Relaxed structures from a DFT study of cleavage through a sheet of Ti on Ru sites in the (0001) plane of Ru (P63/mmc); 3.95 Ti per nm² or 1 per 4 primitive cells of the plane, neutral cell, cut between atomic planes 2.13 Å apart

They can include metastable forms, forms that only their symmetry keeps from distorting, and reference structures, such as a clean host or a free molecule. Many lattices were held, and may come from another functional. Learned potentials proposed many of the starting structures, and made any amorphous part.

A slab (31 Ru and 1 Ti atoms), relaxed in r2SCAN with the first 8 atoms held:
32
Lattice="5.4084 0 0 2.7042 4.6838 0 0 0 27.4" pbc="T T F"
Ru 1.353 0.781 12.641
Ru 4.057 0.781 12.641
Ru 2.705 3.122 12.641
Ru 5.409 3.122 12.641
Ru 2.705 1.561 14.771
Ru 5.409 1.561 14.771
Ru 4.057 3.903 14.771
Ru 6.761 3.903 14.771
Ru 2.703 1.562 6.333
Ru 5.411 1.562 6.333
Ru 4.057 3.903 6.343
Ru 6.761 3.901 6.333
Ru 1.353 0.78 8.373
Ru 4.057 0.781 8.382
Ru 2.706 3.123 8.373
Ru 5.409 3.123 8.373
Ru 2.706 1.561 10.515
Ru 5.409 1.561 10.515
Ru 4.057 3.903 10.517
Ru 6.761 3.904 10.515
Ru 1.353 0.763 16.877
Ru 4.057 0.781 16.902
Ru 2.721 3.131 16.877
Ru 5.394 3.131 16.877
Ru 2.719 1.553 19.021
Ru 5.395 1.553 19.021
Ru 6.761 3.919 19.021
Ru 4.057 3.903 19.066
Ru 1.353 0.783 21.096
Ru 2.703 3.121 21.096
Ru 5.412 3.121 21.096
Ti 4.057 0.781 21.174

A periodic cell of the crystal with a sheet of the guest (Ru31Ti), relaxed in r2SCAN:
{"group": "P-6m2", "cell": {"a": 5.408, "c": 17.054}, "sites": [["Ru", "1d", "1/3", "2/3", 0.5], ["Ru", "2g", 0, 0, 0.124], ["Ru", "2g", 0, 0, 0.3752], ["Ru", "2h", "1/3", "2/3", 0.2498], ["Ru", "3j", 0.3304, 0.1652, 0], ["Ru", "3k", 0.3327, 0.1664, 0.5], ["Ru", "6n", 0.0005, 0.5002, 0.3755], ["Ru", "6n", 0.3302, 0.1651, 0.2516], ["Ru", "6n", 0.501, 0.002, 0.1274], ["Ti", "1c", "1/3", "2/3", 0]]}
